Relaxed structures: Fm-3m Pt(110) on Pm-3m CoGa(111)

5 cells of Pt(110) on 4 of CoGa(111), with [001] along [10-1]; the film is strained by +1.9% and −0.1% in the plane and −0.9% along its normal. The learned potential PET-MAD placed the film on the substrate, for up to three pairs of terminations. DFT then relaxed up to 6 Å on each side of the interface, with the rest of the substrate held and the rest of the film rigid, and the same atoms of each slab alone.

The interface (Co32Ga32Pt45), relaxed in r2SCAN+rVV10:
109
Lattice="4.0104 0 0 0 13.8924 0 0 0 38.4" pbc="T T F"
Ga 2.007 3.471 6.959
Ga 0.001 6.944 6.959
Ga 2.007 10.418 6.959
Ga 0.001 13.891 6.959
Co 0 2.313 7.825
Co 2.005 5.786 7.825
Co 0 9.259 7.825
Co 2.005 12.732 7.825
Ga 2.005 1.157 8.479
Ga 4.01 4.63 8.479
Ga 2.005 8.103 8.479
Ga 4.01 11.576 8.479
Co 4.009 -0.001 9.444
Co 2.004 3.472 9.444
Co 4.009 6.945 9.444
Co 2.004 10.418 9.444
Ga 4.01 2.315 10.203
Ga 2.005 5.788 10.203
Ga 4.01 9.261 10.203
Ga 2.005 12.734 10.203
Co 2.004 1.157 11.035
Co 4.01 4.63 11.035
Co 2.004 8.103 11.035
Co 4.01 11.576 11.035
Ga 0 0 11.847
Ga 2.005 3.473 11.847
Ga 0 6.946 11.847
Ga 2.005 10.419 11.847
Co 0 2.315 12.651
Co 2.005 5.789 12.651
Co 0 9.262 12.651
Co 2.005 12.735 12.651
Ga 2.005 1.158 13.47
Ga 0 4.631 13.47
Ga 2.005 8.104 13.47
Ga 0 11.577 13.47
Co 2.006 3.483 14.262
Co 0.001 6.934 14.294
Co 2.006 10.436 14.287
Co 0.001 13.877 14.302
Ga 0.001 9.258 15.049
Ga 0.001 2.311 15.068
Ga 2.006 5.801 15.148
Ga 2.007 12.729 15.163
Co 2.007 1.158 15.915
Co 0.002 4.643 15.91
Co 2.006 8.097 15.884
Co 0.002 11.56 15.954
Ga 2.009 3.528 16.676
Ga 0.003 0 16.785
Ga 0 6.885 16.814
Ga 2.008 10.434 16.812
Co 0.005 2.382 17.417
Co 0.003 9.196 17.373
Co 2.003 5.787 17.645
Co 2.009 12.755 17.639
Ga 2.009 8.219 18.332
Ga 2.009 1.187 18.43
Ga 0.004 11.536 18.456
Ga 4.006 4.813 18.928
Co 1.996 3.505 18.95
Co 0.008 13.785 19.18
Co 0.005 7.21 19.301
Co 0.01 9.616 19.685
Pt 4 2.374 19.903
Pt 2.012 11.301 20.136
Pt 2.009 5.644 20.424
Pt 2.014 0.203 20.704
Pt 2.015 8.458 20.734
Pt 0.01 12.529 21.745
Pt 0.011 4.207 21.832
Pt 0.009 6.983 21.936
Pt 0.012 9.813 22.058
Pt 0.015 1.402 22.204
Pt 2.017 11.193 23.246
Pt 2.019 2.895 23.28
Pt 2.016 5.632 23.277
Pt 2.018 0.022 23.397
Pt 2.017 8.404 23.425
Pt 0.012 4.243 24.663
Pt 0.012 7.003 24.709
Pt 0.013 12.561 24.66
Pt 0.013 1.477 24.788
Pt 0.013 9.822 24.753
Pt 2.018 0.074 26.102
Pt 2.018 2.852 26.102
Pt 2.018 5.631 26.102
Pt 2.018 8.409 26.102
Pt 2.018 11.188 26.102
Pt 0.014 1.462 27.452
Pt 0.014 4.241 27.452
Pt 0.014 7.019 27.452
Pt 0.014 9.798 27.452
Pt 0.014 12.576 27.452
Pt 2.021 0.073 28.811
Pt 2.021 2.851 28.811
Pt 2.021 5.63 28.811
Pt 2.021 8.408 28.811
Pt 2.021 11.187 28.811
Pt 0.02 1.459 30.321
Pt 0.02 4.237 30.321
Pt 0.02 7.016 30.321
Pt 0.02 9.795 30.321
Pt 0.02 12.573 30.321
Pt 2.027 0.068 31.456
Pt 2.027 2.847 31.456
Pt 2.027 5.625 31.456
Pt 2.027 8.403 31.456
Pt 2.027 11.182 31.456

The strained slab of Fm-3m Pt(110) alone (Pt45), relaxed in r2SCAN+rVV10:
45
Lattice="4.0104 0 0 0 13.8924 0 0 0 24" pbc="T T F"
Pt 2.032 0.047 6.671
Pt 2.032 2.825 6.671
Pt 2.032 5.604 6.671
Pt 2.032 8.382 6.671
Pt 2.032 11.161 6.671
Pt 0.025 1.436 7.79
Pt 0.026 4.215 7.79
Pt 0.026 6.993 7.79
Pt 0.026 9.772 7.79
Pt 0.026 12.55 7.79
Pt 2.027 0.047 9.305
Pt 2.027 2.826 9.305
Pt 2.027 5.604 9.305
Pt 2.027 8.383 9.305
Pt 2.027 11.161 9.305
Pt 0.021 1.437 10.624
Pt 0.021 4.216 10.624
Pt 0.021 6.994 10.624
Pt 0.021 9.773 10.624
Pt 0.021 12.551 10.624
Pt 2.026 0.049 12.007
Pt 2.026 2.827 12.007
Pt 2.026 5.606 12.007
Pt 2.026 8.384 12.007
Pt 2.026 11.163 12.007
Pt 0.021 1.437 13.357
Pt 0.021 4.216 13.357
Pt 0.021 6.994 13.357
Pt 0.021 9.773 13.357
Pt 0.021 12.551 13.357
Pt 2.028 0.047 14.716
Pt 2.028 2.826 14.716
Pt 2.028 5.604 14.716
Pt 2.028 8.383 14.716
Pt 2.028 11.161 14.716
Pt 0.027 1.434 16.227
Pt 0.027 4.212 16.227
Pt 0.027 6.991 16.227
Pt 0.027 9.769 16.227
Pt 0.027 12.548 16.227
Pt 2.034 0.043 17.362
Pt 2.034 2.821 17.362
Pt 2.034 5.6 17.362
Pt 2.034 8.378 17.362
Pt 2.034 11.157 17.362

The interface (Co32Ga32Pt45), relaxed in r2SCAN+rVV10:
109
Lattice="4.0104 0 0 0 13.8924 0 0 0 38.4" pbc="T T F"
Co 2.001 1.157 6.991
Co 4.006 4.63 6.991
Co 2.001 8.103 6.991
Co 4.006 11.576 6.991
Ga 4.008 -0.001 7.452
Ga 2.003 3.472 7.452
Ga 4.008 6.945 7.452
Ga 2.003 10.418 7.452
Co 4.009 2.313 8.402
Co 2.003 5.786 8.402
Co 4.009 9.26 8.402
Co 2.003 12.733 8.402
Ga 2.004 1.156 9.253
Ga 4.009 4.629 9.253
Ga 2.004 8.102 9.253
Ga 4.009 11.575 9.253
Co 4.01 -0.001 10.06
Co 2.005 3.472 10.06
Co 4.01 6.945 10.06
Co 2.005 10.418 10.06
Ga 4.01 2.315 10.827
Ga 2.005 5.788 10.827
Ga 4.01 9.261 10.827
Ga 2.005 12.734 10.827
Co 2.005 1.157 11.684
Co 0 4.63 11.684
Co 2.005 8.103 11.684
Co 0 11.576 11.684
Ga 0 0 12.474
Ga 2.005 3.473 12.474
Ga 0 6.946 12.474
Ga 2.005 10.419 12.474
Co 0 2.315 13.293
Co 2.005 5.789 13.293
Co 0 9.262 13.293
Co 2.005 12.735 13.293
Ga 2.006 1.169 14.118
Ga 0 4.621 14.143
Ga 2.006 8.098 14.126
Ga 0.001 11.579 14.14
Co 0.001 0.011 14.884
Co 2.006 3.469 14.94
Co 0.001 6.933 14.899
Co 2.006 10.426 14.927
Ga 0.001 9.265 15.702
Ga 0.001 2.341 15.811
Ga 2.006 5.771 15.757
Ga 2.007 12.723 15.756
Co 2.007 1.174 16.512
Co 2.007 8.103 16.529
Co 0.001 4.615 16.607
Co 0.003 11.578 16.608
Ga 0.002 0.067 17.268
Ga 0 6.935 17.354
Ga 2.006 3.384 17.506
Ga 2.009 10.407 17.499
Co 0.004 9.244 18.014
Co 2.005 5.708 18.124
Co 2.009 12.828 18.13
Co 0.001 2.328 18.296
Ga 0.001 4.832 19.23
Ga 0.005 11.333 19.211
Pt 0.006 13.882 19.643
Ga 0.012 7.789 19.739
Pt 2.014 9.395 19.969
Pt 2.007 3.577 20.066
Ga 2.012 1.109 20.545
Pt 2.017 6.469 20.594
Pt 2.011 12.071 20.602
Pt 0.006 2.147 21.697
Pt 0.008 10.414 21.743
Pt 0.009 4.869 21.824
Pt 0.01 7.67 22.12
Pt 0.008 13.242 22.16
Pt 2.014 3.535 23.206
Pt 2.015 9.088 23.248
Pt 2.013 0.799 23.255
Pt 2.015 6.268 23.349
Pt 2.014 11.81 23.338
Pt 0.009 2.165 24.602
Pt 0.009 10.471 24.628
Pt 0.009 4.917 24.661
Pt 0.01 7.708 24.751
Pt 0.009 13.279 24.755
Pt 2.015 0.768 26.065
Pt 2.015 3.546 26.065
Pt 2.015 6.325 26.065
Pt 2.015 9.103 26.065
Pt 2.015 11.882 26.065
Pt 0.01 2.156 27.416
Pt 0.01 4.935 27.416
Pt 0.01 7.713 27.416
Pt 0.01 10.492 27.416
Pt 0.01 13.27 27.416
Pt 2.017 0.767 28.774
Pt 2.017 3.545 28.774
Pt 2.017 6.324 28.774
Pt 2.017 9.102 28.774
Pt 2.017 11.881 28.774
Pt 0.016 2.153 30.285
Pt 0.016 4.932 30.285
Pt 0.016 7.71 30.285
Pt 0.016 10.489 30.285
Pt 0.016 13.267 30.285
Pt 2.023 0.762 31.42
Pt 2.023 3.541 31.42
Pt 2.023 6.319 31.42
Pt 2.023 9.098 31.42
Pt 2.023 11.876 31.42
